Relaxed structures from a DFT study of O on N's site in a stack of amorphous SiO2 between TaN(001) electrodes with 4.0 more O per nm²

They can include metastable forms and reference structures, such as a clean host or a free molecule. Learned potentials proposed many of the starting structures, and made any amorphous part.

A periodic cell (N64O105Si47Ta65), relaxed in r2SCAN:
281
Lattice="11.2093 0 0 0 11.2093 0 0.1542 0.5646 28.8184" pbc="T T T"
Ta 10.753 2.906 0.028
Ta 9.906 7.318 0.034
N 0.009 0.731 0.06
N 8.599 2.358 0.06
N 1.707 3.248 0.06
N 6.02 4.187 0.074
N 10.263 5.071 0.14
N 3.339 5.947 0.097
N 7.699 6.825 0.108
N 0.878 7.592 0.051
Ta 7.189 8.946 0.11
Ta 9.098 0.217 0.232
Ta 2.231 1.058 0.191
N 8.169 4.712 1.637
Ta 5.197 8.582 2.033
Ta 4.17 1.693 2.134
N 6.419 2.005 2.102
N 4.037 3.911 2.113
N 1.108 5.295 2.085
N 5.501 6.356 2.136
Ta 9.555 9.493 2.137
Ta 2.608 10.256 2.059
N 10.822 2.87 2.184
Ta 1.894 3.267 2.235
Ta 3.22 5.947 2.189
N 9.911 7.273 2.21
N 3.046 8.108 2.193
Ta 6.778 10.924 2.179
N 8.831 0.447 2.294
Ta 11.051 0.619 2.26
N 1.985 1.118 2.344
Ta 8.563 2.642 2.292
Ta 6.19 4.225 2.295
Ta 10.179 5.027 2.306
Ta 7.74 6.675 2.319
Ta 0.97 7.494 2.273
N 7.44 8.837 2.272
N 0.536 9.716 2.278
N 4.67 10.752 2.286
N 4.423 1.508 4.31
Ta 6.484 2.209 4.283
Ta 10.618 2.939 4.28
Ta 3.815 3.606 4.278
Ta 1.25 5.574 4.28
Ta 5.814 6.357 4.29
Ta 9.864 7.045 4.33
N 5.027 8.375 4.253
N 2.555 10.229 4.322
N 6.918 11.201 4.341
N 0.079 0.906 4.401
Ta 8.188 4.631 4.414
O 3.628 5.84 4.433
N 0.682 7.762 4.422
N 9.398 9.243 4.37
Ta 9.147 0.232 4.458
N 8.587 2.408 4.54
N 1.594 3.417 4.452
Ta 2.881 8.044 4.542
Ta 7.188 8.977 4.489
Ta 0.311 9.918 4.529
Ta 4.775 10.541 4.508
Ta 2.233 1.295 4.585
N 5.942 4.263 4.571
N 7.803 6.829 4.632
N 10.378 5.007 4.704
Ta 4.128 1.688 6.524
N 6.334 1.949 6.49
N 3.858 3.887 6.53
Ta 5.306 8.623 6.491
Ta 6.82 10.962 6.535
N 8.909 0.45 6.569
Ta 11.109 0.606 6.574
Ta 1.823 3.218 6.632
N 8.183 4.612 6.59
N 9.992 7.211 6.646
Ta 1.022 7.556 6.572
Ta 9.463 9.489 6.6
Ta 2.479 10.147 6.56
N 2.013 1.046 6.743
N 10.77 2.827 6.748
N 1.255 5.384 6.697
Ta 3.286 6.011 6.684
N 5.577 6.386 6.676
N 3.184 8.14 6.699
N 7.458 8.787 6.686
N 4.616 10.744 6.67
Ta 8.468 2.551 6.79
Ta 5.972 4.188 6.804
N 0.39 9.64 6.76
Ta 10.397 4.991 6.947
Ta 7.844 6.663 6.876
N 4.29 1.635 8.663
Ta 6.514 2.221 8.655
N 5.165 8.528 8.671
N 2.535 10.254 8.744
N 6.832 11.171 8.696
Ta 9.009 0.179 8.762
N 11.175 0.706 8.774
N 1.793 3.314 8.845
Ta 8.286 4.638 8.819
N 3.399 5.929 8.754
Ta 9.85 7.142 8.802
N 0.877 7.567 8.766
Ta 2.919 8.134 8.838
N 9.463 9.267 8.781
Ta 4.803 10.633 8.804
Ta 2.142 1.207 8.903
N 8.693 2.442 8.932
Ta 4.074 3.812 8.871
Ta 7.273 8.974 8.889
Ta 0.401 9.809 8.941
Ta 10.782 2.958 9.05
Ta 5.638 6.35 8.966
N 6.199 4.311 9.073
Ta 1.177 5.362 9.087
N 7.724 6.822 9.096
N 10.286 5.078 9.296
O 8.75 11.32 10.635
O 3.172 8.326 10.703
O 4.633 10.85 10.711
O 2.44 1.095 10.78
O 4.2 3.694 10.816
O 5.209 6.674 10.838
O 7.054 9.029 10.768
O 0.21 9.518 10.829
O 11.012 2.46 10.994
O 1.472 5.479 11.034
O 9.526 7.684 11.436
Si 3.653 0.5 11.681
O 6.731 3.163 11.728
O 9.139 3.883 11.739
Si 4.207 7.606 11.722
Si 5.111 3.142 12.017
Si 10.498 8.947 12.02
O 7.552 5.742 12.173
Si 8.562 11.215 12.214
Si 10.06 2.644 12.275
Si 6.616 9.191 12.316
O 4.552 1.661 12.373
Si 2.022 5.656 12.549
O 5.083 8.715 12.546
Si 7.768 4.166 12.552
Si 8.49 6.991 12.593
O 9.015 1.454 12.718
O 3.216 6.765 12.677
O 9.609 10.088 12.709
O 7.075 10.717 12.701
O 2.946 10.754 12.783
O 7.539 8.155 13.159
O 5.206 4.122 13.3
O 2.692 4.368 13.262
O 0.128 8.344 13.251
O 0.842 5.934 13.615
O 9.494 6.498 13.746
O 10.547 3.025 13.801
O 8.115 3.925 14.137
Si 10.992 7.006 14.111
Si 3.955 4.454 14.262
Si 2.514 10.751 14.312
O 1.032 11.401 14.739
Si 9.379 3.204 14.944
O 4.445 5.75 15.113
O 2.119 9.355 15.142
O 3.681 11.471 15.19
O 3.72 3.248 15.303
O 8.732 1.867 15.632
O 10.972 7.236 15.699
O 6.144 2.243 15.803
Si 1.031 10.304 15.992
O 10.052 3.987 16.219
Si 4.795 2.859 16.44
Si 7.429 1.601 16.546
O 10.847 9.672 16.502
Si 4.829 5.753 16.703
O 8.604 7.985 16.761
Si 10.233 8.161 16.803
O 7.113 11.228 16.751
Si 3.534 11.48 16.82
O 6.068 6.784 16.978
O 1.981 11.027 17.148
O 5.247 4.242 17.172
O 4.042 1.737 17.337
O 3.397 6.027 17.421
O 4.581 10.423 17.446
Si 10.804 3.674 17.638
O 1.029 4.489 17.68
Si 7.261 7.674 17.674
O 10.95 2.031 17.8
Si 6.133 10.565 17.884
O 7.552 2.27 18.046
O 10.737 7.719 18.249
O 6.652 9.079 18.154
Si 2.293 5.307 18.367
O 9.912 4.161 18.919
O 1.956 1.874 18.999
O 7.751 6.923 19.013
Si 0.472 1.28 19.057
O 1.723 6.557 19.21
O 6.213 11.546 19.175
O 3.119 4.232 19.271
O 0.498 10.889 19.349
Si 7.159 1.63 19.49
Si 0.326 7.269 19.573
Si 2.745 2.84 20
O 8.523 1.103 20.193
O 11.013 1.818 20.424
O 3.983 1.901 20.415
Si 9.805 4.846 20.392
O 10.676 6.183 20.357
O 6.37 2.641 20.521
O 0.563 8.546 20.501
Si 7.862 6.797 20.617
O 8.284 5.249 20.821
Si 0.456 10.115 20.798
O 7.695 10.078 21.11
O 1.794 3.255 21.261
O 6.604 7.555 21.415
O 8.93 7.805 21.396
Si 8.795 11.244 21.378
Si 5.163 2.059 21.492
O 10.257 10.56 21.476
Si 0.276 2.794 21.595
O 10.402 3.975 21.609
O 1.71 10.383 21.82
Si 7.676 8.71 21.959
O 5.955 0.867 22.266
O 8.507 0.744 22.82
O 4.273 2.652 22.758
O 0.243 1.984 22.972
Si 2.263 10.264 23.352
Si 7.06 1.065 23.453
O 7.659 9.228 23.483
O 3.488 11.35 23.517
O 2.806 8.82 23.896
Si 3.705 1.703 23.986
O 7.069 2.56 24.094
O 0.964 10.53 24.27
Si 0.721 2.255 24.479
O 6.607 11.306 24.647
O 2.284 1.965 24.68
O 0.744 3.849 24.718
O 8.576 7.547 24.92
Si 8.377 9.141 24.94
O 5.732 4.616 25.028
O 3.947 6.66 24.986
O 5.109 9.085 25.003
O 9.667 10.109 25.043
Si 3.711 8.272 25.139
O 4.738 2.07 25.174
O 10.462 5.777 25.175
Si 6.045 3.036 25.273
O 11 1.286 25.409
Si 11.08 10.85 25.395
Si 5.953 10.271 25.686
Si 0.265 4.778 25.922
Si 4.821 5.637 25.908
Si 9.351 6.621 25.95
O 7.363 9.533 26.226
O 3.112 8.551 26.646
O 8.404 5.555 26.713
O 6.657 2.779 26.763
O 1.265 5.696 26.828
O 0.367 10.381 26.846
O 5.11 11.035 26.797
O 3.99 4.621 26.878
O 5.689 6.627 26.874
O 10.808 3.705 26.956
O 10.043 7.667 26.967
Ta 8.283 4.924 28.503
Ta 3.177 8.727 28.565
N 5.295 8.959 28.587
N 2.667 10.754 28.625
N 4.463 2.105 28.71
Ta 6.515 2.588 28.675
Ta 1.377 5.983 28.736
N 9.481 9.926 28.724
Ta 4.891 11.085 28.748
Ta 3.963 4.295 28.788
Ta 5.82 6.939 28.76
Ta 0.454 10.288 28.771
N 7.04 11.711 28.798

A periodic cell (N64O105Si47Ta65), relaxed in r2SCAN:
281
Lattice="11.2093 0 0 0 11.2093 0 0.1542 0.5646 28.8184" pbc="T T T"
N 6.012 4.195 0.033
N 3.442 5.981 0.037
N 7.779 6.828 0.006
Ta 7.207 8.978 0.023
N 9.484 9.329 0.017
N 0.018 0.763 0.052
N 8.674 2.389 0.054
Ta 10.832 2.951 0.056
N 1.75 3.232 0.057
Ta 9.917 7.234 0.058
N 0.914 7.593 0.105
Ta 9.061 0.212 0.226
Ta 2.212 1.013 0.196
N 10.375 5.084 0.167
N 8.234 4.708 1.581
Ta 5.215 8.639 1.904
N 5.631 6.4 1.972
Ta 2.642 10.262 2.019
N 6.464 2.028 2.09
N 4.082 3.817 2.104
N 3.085 8.121 2.075
Ta 7.011 11.026 2.081
Ta 11.1 0.596 2.243
Ta 4.183 1.639 2.181
N 10.853 2.9 2.23
Ta 6.226 4.235 2.236
N 1.192 5.379 2.164
Ta 7.855 6.709 2.217
N 10 7.318 2.227
Ta 9.49 9.527 2.181
N 0.517 9.676 2.215
N 4.819 10.78 2.245
N 1.999 1.173 2.32
Ta 8.617 2.686 2.306
Ta 1.914 3.336 2.255
Ta 10.219 5.071 2.323
Ta 3.385 5.914 2.258
Ta 1.03 7.524 2.318
N 7.405 8.879 2.264
N 8.991 0.531 2.382
Ta 5.737 6.32 4.026
N 5.168 8.666 4.091
N 4.374 1.798 4.346
Ta 6.499 2.234 4.254
Ta 10.621 2.95 4.325
Ta 3.794 3.938 4.319
Ta 9.876 7.018 4.321
N 2.566 10.09 4.273
N 6.907 11.207 4.27
N 0.051 0.905 4.412
Ta 8.177 4.649 4.412
Ta 1.315 5.513 4.442
N 0.818 7.744 4.44
Ta 3.061 7.94 4.369
N 9.41 9.182 4.366
Ta 0.311 9.898 4.449
Ta 2.288 1.082 4.493
N 1.653 3.283 4.479
Ta 4.698 10.778 4.496
Ta 9.122 0.183 4.572
N 8.608 2.395 4.558
N 5.977 4.307 4.611
N 7.79 6.816 4.595
Ta 7.203 8.964 4.599
N 10.362 4.98 4.711
O 4.406 6.784 5.37
Ta 4.412 1.425 6.519
N 6.434 1.925 6.464
Ta 0.964 7.458 6.542
Ta 5.236 8.356 6.53
Ta 2.36 10.338 6.542
Ta 6.763 10.908 6.499
Ta 11.235 0.669 6.61
N 3.928 3.676 6.573
N 8.14 4.6 6.621
N 9.979 7.179 6.623
Ta 9.466 9.418 6.562
N 8.98 0.375 6.684
N 2.179 1.322 6.655
Ta 1.83 3.447 6.684
Ta 3.329 5.859 6.739
N 2.969 8.189 6.663
N 0.358 9.615 6.726
N 4.586 10.426 6.685
Ta 8.454 2.529 6.818
N 10.776 2.834 6.753
N 1.199 5.423 6.803
N 7.402 8.773 6.77
Ta 5.957 4.165 6.903
Ta 10.324 4.948 6.993
Ta 7.811 6.652 6.96
N 5.65 6.289 7.252
N 4.321 1.567 8.648
Ta 6.505 2.187 8.678
N 0.886 7.577 8.732
N 5.127 8.468 8.705
N 2.484 10.209 8.727
N 6.849 11.119 8.655
Ta 9.158 0.191 8.808
N 11.223 0.735 8.849
Ta 2.094 1.066 8.846
Ta 9.806 7.16 8.816
N 9.398 9.257 8.768
Ta 4.774 10.657 8.819
N 8.726 2.406 8.934
N 1.77 3.31 8.883
Ta 3.912 3.774 8.862
Ta 8.358 4.576 8.89
N 3.378 5.9 8.876
Ta 3.015 8.12 8.857
Ta 7.163 8.985 8.911
Ta 0.321 9.767 8.94
Ta 10.846 2.991 9.059
N 6.183 4.232 9.133
Ta 1.2 5.405 9.208
N 7.713 6.751 9.197
N 10.333 5.123 9.325
Ta 5.719 6.199 9.283
O 8.694 11.286 10.638
O 2.42 1.086 10.738
O 3.127 8.366 10.726
O 4.581 10.802 10.729
O 4.136 3.605 10.818
O 6.965 9.023 10.804
O 0.158 9.457 10.831
O 11.005 2.507 11.015
O 1.456 5.557 11.117
O 5.091 6.683 11.061
O 9.447 7.666 11.464
Si 3.59 0.475 11.67
O 6.686 3.099 11.717
O 9.062 3.879 11.708
Si 4.094 7.698 11.847
Si 5.061 3.074 12.007
Si 10.443 8.913 12.033
O 7.475 5.718 12.2
Si 8.535 11.209 12.225
Si 10.02 2.666 12.262
O 4.504 1.603 12.402
Si 6.551 9.214 12.355
Si 7.691 4.132 12.549
Si 8.404 6.978 12.619
O 5.003 8.805 12.633
O 9 1.452 12.699
Si 1.963 5.738 12.654
O 9.579 10.077 12.718
O 7.053 10.727 12.732
O 3.046 6.945 12.816
O 2.842 10.749 12.769
O 7.453 8.144 13.181
O 5.197 4.071 13.281
O 2.708 4.459 13.281
O 11.275 8.299 13.264
O 0.74 5.886 13.693
O 10.499 3.051 13.788
O 9.401 6.494 13.785
O 8.06 3.892 14.127
Si 10.9 6.989 14.153
Si 3.981 4.459 14.262
Si 2.443 10.756 14.305
O 0.972 11.419 14.751
Si 9.333 3.188 14.935
O 4.511 5.745 15.097
O 2.047 9.362 15.138
O 3.625 11.466 15.174
O 3.707 3.262 15.302
O 8.703 1.832 15.604
O 10.899 7.244 15.734
O 6.116 2.217 15.797
Si 0.975 10.318 15.999
O 9.996 3.962 16.22
Si 4.776 2.848 16.438
Si 7.406 1.571 16.528
O 10.791 9.693 16.515
Si 4.825 5.735 16.703
O 7.084 11.2 16.745
O 8.55 8.012 16.786
Si 10.175 8.188 16.831
Si 3.494 11.476 16.805
O 6.042 6.777 17.009
O 1.943 11.028 17.147
O 5.241 4.224 17.177
O 4.004 1.733 17.323
O 3.365 5.99 17.366
O 4.545 10.423 17.43
Si 10.767 3.655 17.63
O 0.991 4.472 17.65
Si 7.22 7.679 17.706
O 10.923 2.015 17.804
Si 6.094 10.56 17.882
O 7.55 2.251 18.019
O 6.594 9.074 18.188
Si 2.256 5.295 18.326
O 10.679 7.757 18.28
O 9.891 4.149 18.918
O 1.936 1.866 18.998
O 7.722 6.922 19.035
Si 0.455 1.267 19.058
O 1.692 6.565 19.141
O 6.183 11.553 19.163
O 3.076 4.237 19.252
O 0.484 10.874 19.339
Si 7.157 1.618 19.466
Si 0.309 7.27 19.565
Si 2.731 2.84 19.987
O 8.519 1.066 20.153
O 11.004 1.796 20.434
O 3.992 1.924 20.379
Si 9.801 4.835 20.392
O 10.683 6.166 20.351
O 6.387 2.645 20.494
O 0.584 8.53 20.506
Si 7.858 6.787 20.635
O 8.284 5.24 20.83
Si 0.455 10.101 20.787
O 7.682 10.06 21.113
O 1.79 3.237 21.26
O 8.939 7.796 21.392
Si 8.794 11.223 21.352
Si 5.172 2.068 21.46
O 6.613 7.538 21.457
O 10.248 10.529 21.458
Si 0.271 2.78 21.597
O 10.4 3.963 21.605
O 1.707 10.394 21.803
Si 7.692 8.699 21.974
O 5.964 0.875 22.233
O 4.283 2.656 22.725
O 8.52 0.743 22.785
O 0.232 1.988 22.983
Si 2.279 10.264 23.327
Si 7.074 1.06 23.418
O 7.706 9.22 23.495
O 3.511 11.344 23.477
O 2.828 8.816 23.847
Si 3.726 1.696 23.95
O 7.098 2.549 24.069
O 0.992 10.528 24.263
Si 0.747 2.254 24.479
O 2.308 1.947 24.648
O 6.623 11.288 24.601
O 0.793 3.844 24.727
O 3.968 6.648 24.927
O 5.748 4.598 24.965
O 8.631 7.566 24.959
O 5.12 9.076 24.995
Si 8.413 9.155 24.957
O 4.76 2.063 25.133
Si 3.722 8.257 25.093
O 9.698 10.127 25.071
Si 6.066 3.025 25.239
O 10.545 5.802 25.157
O 11.042 1.288 25.425
Si 11.124 10.853 25.404
Si 5.959 10.277 25.658
Si 4.858 5.633 25.844
Si 0.32 4.786 25.921
Si 9.436 6.629 25.954
O 7.376 9.556 26.226
O 3.086 8.51 26.59
O 6.663 2.779 26.735
O 8.494 5.533 26.681
O 5.109 11.082 26.731
O 4.023 4.634 26.839
O 1.337 5.705 26.818
O 5.755 6.616 26.776
O 0.427 10.379 26.848
O 10.861 3.739 26.975
O 10.148 7.654 26.978
N 5.298 8.982 28.443
Ta 8.215 4.922 28.459
Ta 3.196 8.677 28.506
N 2.769 10.753 28.523
Ta 6.634 2.586 28.652
Ta 3.942 4.388 28.748
Ta 1.487 5.957 28.708
Ta 5.871 6.993 28.662
Ta 4.9 11.124 28.684
N 7.066 11.7 28.666
N 4.492 2.169 28.799
Ta 0.659 10.401 28.763

A periodic cell (N64O105Si47Ta65), relaxed in r2SCAN:
281
Lattice="11.2093 0 0 0 11.2093 0 0.1542 0.5646 28.8184" pbc="T T T"
N 0.035 0.734 0.041
N 1.746 3.237 0.044
Ta 9.938 7.338 0.005
N 8.633 2.365 0.06
N 6.032 4.202 0.071
N 10.31 5.074 0.075
N 3.37 5.939 0.123
N 7.737 6.831 0.086
N 0.906 7.584 0.062
Ta 7.185 8.959 0.1
Ta 9.108 0.202 0.225
Ta 2.253 1.034 0.19
N 8.211 4.709 1.627
N 1.184 5.329 2.019
Ta 5.202 8.579 2.01
Ta 2.649 10.245 2.037
N 6.425 2.022 2.112
N 10.831 2.87 2.124
N 4.067 3.88 2.11
N 5.56 6.371 2.129
N 3.08 8.09 2.149
Ta 9.555 9.501 2.138
Ta 6.887 10.965 2.142
Ta 11.064 0.613 2.227
Ta 4.153 1.693 2.156
Ta 1.89 3.274 2.223
Ta 10.227 5.046 2.202
Ta 3.289 5.918 2.227
N 9.965 7.296 2.174
N 0.551 9.699 2.242
Ta 8.579 2.642 2.297
Ta 6.238 4.245 2.298
Ta 7.798 6.694 2.297
Ta 1.01 7.492 2.289
N 7.436 8.852 2.286
N 4.753 10.773 2.285
N 8.897 0.471 2.351
N 1.987 1.114 2.354
Ta 10.598 3.046 4.21
Ta 1.042 5.422 4.211
N 5.099 8.404 4.229
N 4.343 1.636 4.319
Ta 6.51 2.228 4.273
Ta 3.674 3.779 4.293
Ta 5.92 6.341 4.289
Ta 9.906 7 4.279
N 2.594 10.134 4.284
N 6.872 11.232 4.334
N 11.147 0.913 4.405
O 3.915 5.989 4.376
N 0.713 7.698 4.442
N 9.472 9.234 4.366
N 1.508 3.29 4.465
N 5.921 4.242 4.542
Ta 8.21 4.643 4.47
Ta 2.878 7.946 4.492
Ta 7.246 9.015 4.514
Ta 0.357 9.905 4.493
Ta 4.755 10.559 4.487
Ta 9.068 0.207 4.574
Ta 2.133 1.169 4.588
N 8.597 2.414 4.571
N 7.893 6.869 4.629
N 10.267 5.001 4.987
Ta 4.06 1.637 6.499
N 6.286 1.95 6.478
N 3.857 3.84 6.538
Ta 3.248 5.986 6.545
Ta 5.266 8.63 6.474
Ta 2.501 10.367 6.525
Ta 6.801 10.953 6.543
Ta 11.018 0.591 6.61
N 5.542 6.384 6.637
Ta 0.986 7.493 6.575
N 3.081 8.222 6.613
Ta 9.489 9.486 6.597
N 8.843 0.451 6.671
Ta 1.804 3.282 6.653
N 8.112 4.637 6.656
N 9.955 7.221 6.733
N 7.452 8.809 6.71
N 0.457 9.645 6.714
N 4.639 10.752 6.65
N 1.879 1.182 6.781
Ta 8.427 2.567 6.837
Ta 5.932 4.176 6.789
N 1.184 5.366 6.834
N 10.722 2.838 6.866
Ta 7.78 6.693 6.883
Ta 10.312 4.993 7.058
N 4.238 1.632 8.637
Ta 6.48 2.237 8.651
N 3.389 5.934 8.707
N 5.14 8.528 8.656
N 2.522 10.248 8.709
N 6.794 11.159 8.692
Ta 8.991 0.212 8.815
N 11.138 0.707 8.819
Ta 3.995 3.843 8.84
N 0.87 7.566 8.779
Ta 2.946 8.043 8.767
N 9.439 9.293 8.77
Ta 4.753 10.63 8.803
Ta 2.121 1.172 8.937
N 1.752 3.33 8.859
Ta 8.312 4.639 8.901
Ta 5.638 6.361 8.921
Ta 9.857 7.132 8.873
Ta 7.246 8.96 8.892
Ta 0.376 9.83 8.898
N 8.656 2.447 8.986
N 6.162 4.327 9.022
Ta 10.758 2.945 9.098
N 7.746 6.823 9.117
Ta 1.14 5.391 9.164
N 10.307 5.066 9.418
O 3.155 8.297 10.646
O 4.614 10.85 10.708
O 8.698 11.32 10.671
O 2.427 1.094 10.807
O 4.199 3.677 10.784
O 5.202 6.672 10.813
O 7.042 9.035 10.77
O 0.202 9.523 10.802
O 11.019 2.406 11.042
O 1.513 5.501 11.075
O 9.531 7.679 11.413
Si 3.65 0.499 11.694
O 6.734 3.151 11.705
Si 4.196 7.61 11.682
O 9.142 3.841 11.756
Si 5.112 3.141 11.989
Si 10.509 8.945 11.997
O 7.573 5.719 12.145
Si 10.063 2.61 12.31
Si 6.602 9.175 12.318
Si 8.547 11.195 12.255
O 4.554 1.664 12.37
O 5.064 8.722 12.52
Si 7.767 4.145 12.552
Si 2.05 5.683 12.593
Si 8.495 6.978 12.572
O 3.229 6.801 12.693
O 9.603 10.06 12.71
O 7.066 10.69 12.742
O 9.014 1.425 12.768
O 2.95 10.75 12.797
O 7.525 8.123 13.143
O 0.146 8.333 13.22
O 5.228 4.125 13.271
O 2.723 4.387 13.282
O 0.859 5.936 13.651
O 9.505 6.499 13.726
O 10.549 3.018 13.828
O 8.11 3.918 14.142
Si 10.997 7.015 14.104
Si 3.999 4.454 14.262
Si 2.52 10.742 14.326
O 1.041 11.397 14.756
Si 9.377 3.209 14.962
O 4.496 5.744 15.113
O 2.123 9.348 15.156
O 3.692 11.461 15.199
O 3.76 3.244 15.296
O 8.747 1.867 15.652
O 10.963 7.259 15.688
O 6.164 2.231 15.814
Si 1.042 10.302 16.011
O 10.044 4.003 16.233
Si 4.819 2.855 16.448
O 10.859 9.676 16.533
Si 7.447 1.596 16.564
Si 4.852 5.749 16.709
O 8.608 7.997 16.775
Si 10.236 8.165 16.812
O 7.137 11.222 16.775
Si 3.55 11.478 16.829
O 6.082 6.787 16.992
O 5.27 4.238 17.18
O 1.999 11.023 17.161
O 4.055 1.738 17.341
O 3.411 6.02 17.408
O 4.6 10.425 17.456
Si 10.812 3.684 17.642
O 1.04 4.494 17.674
Si 7.271 7.677 17.692
O 10.962 2.04 17.793
Si 6.149 10.566 17.904
O 7.564 2.275 18.059
O 10.741 7.684 18.247
O 6.663 9.079 18.183
Si 2.308 5.306 18.36
O 9.934 4.169 18.932
Si 0.485 1.285 19.048
O 1.97 1.876 18.992
O 7.762 6.914 19.024
O 1.742 6.557 19.204
O 6.223 11.553 19.19
O 3.134 4.231 19.262
O 0.507 10.894 19.34
Si 7.17 1.636 19.503
Si 0.342 7.262 19.574
Si 2.76 2.84 19.994
O 8.534 1.109 20.201
O 11.024 1.823 20.411
O 3.995 1.9 20.416
Si 9.83 4.846 20.41
O 10.711 6.178 20.383
O 6.38 2.651 20.53
O 0.577 8.551 20.483
Si 7.88 6.796 20.628
O 8.309 5.251 20.837
Si 0.47 10.118 20.788
O 7.708 10.079 21.111
O 1.808 3.258 21.252
O 6.623 7.552 21.425
O 8.948 7.81 21.397
Si 8.81 11.245 21.38
Si 5.171 2.064 21.497
O 10.271 10.559 21.47
Si 0.295 2.786 21.59
O 10.419 3.964 21.624
O 1.727 10.383 21.808
Si 7.692 8.712 21.962
O 5.968 0.874 22.27
O 8.524 0.743 22.823
O 4.279 2.656 22.76
O 0.278 1.946 22.95
Si 2.278 10.264 23.341
Si 7.077 1.067 23.454
O 7.672 9.232 23.484
O 3.496 11.356 23.512
O 2.825 8.821 23.882
Si 3.716 1.707 23.991
O 7.09 2.561 24.096
O 0.975 10.521 24.255
Si 0.735 2.239 24.46
O 6.623 11.309 24.648
O 2.297 1.964 24.695
O 0.739 3.84 24.654
O 8.573 7.544 24.923
Si 8.384 9.141 24.944
O 5.757 4.619 25.019
O 3.974 6.661 24.966
O 5.12 9.092 25.002
O 9.68 10.1 25.044
O 10.474 5.779 25.144
Si 3.726 8.271 25.129
O 4.754 2.077 25.172
Si 6.064 3.039 25.273
O 11.008 1.277 25.391
Si 11.095 10.842 25.383
Si 5.962 10.277 25.687
Si 0.278 4.765 25.868
Si 4.85 5.647 25.894
Si 9.373 6.621 25.935
O 7.373 9.537 26.229
O 3.117 8.53 26.634
O 8.434 5.549 26.701
O 6.672 2.789 26.765
O 1.3 5.671 26.766
O 0.394 10.377 26.832
O 5.12 11.048 26.792
O 10.838 3.688 26.907
O 4.018 4.632 26.871
O 5.713 6.633 26.862
O 10.08 7.671 26.938
Ta 8.278 4.929 28.49
Ta 3.201 8.726 28.555
N 5.3 8.951 28.558
N 2.697 10.744 28.59
N 4.492 2.123 28.738
Ta 6.556 2.602 28.681
Ta 1.397 5.943 28.67
N 9.516 9.92 28.729
Ta 4.916 11.097 28.748
Ta 10.935 3.458 28.8
Ta 3.983 4.322 28.775
Ta 5.867 6.945 28.752
Ta 0.503 10.309 28.754
N 7.057 11.723 28.768
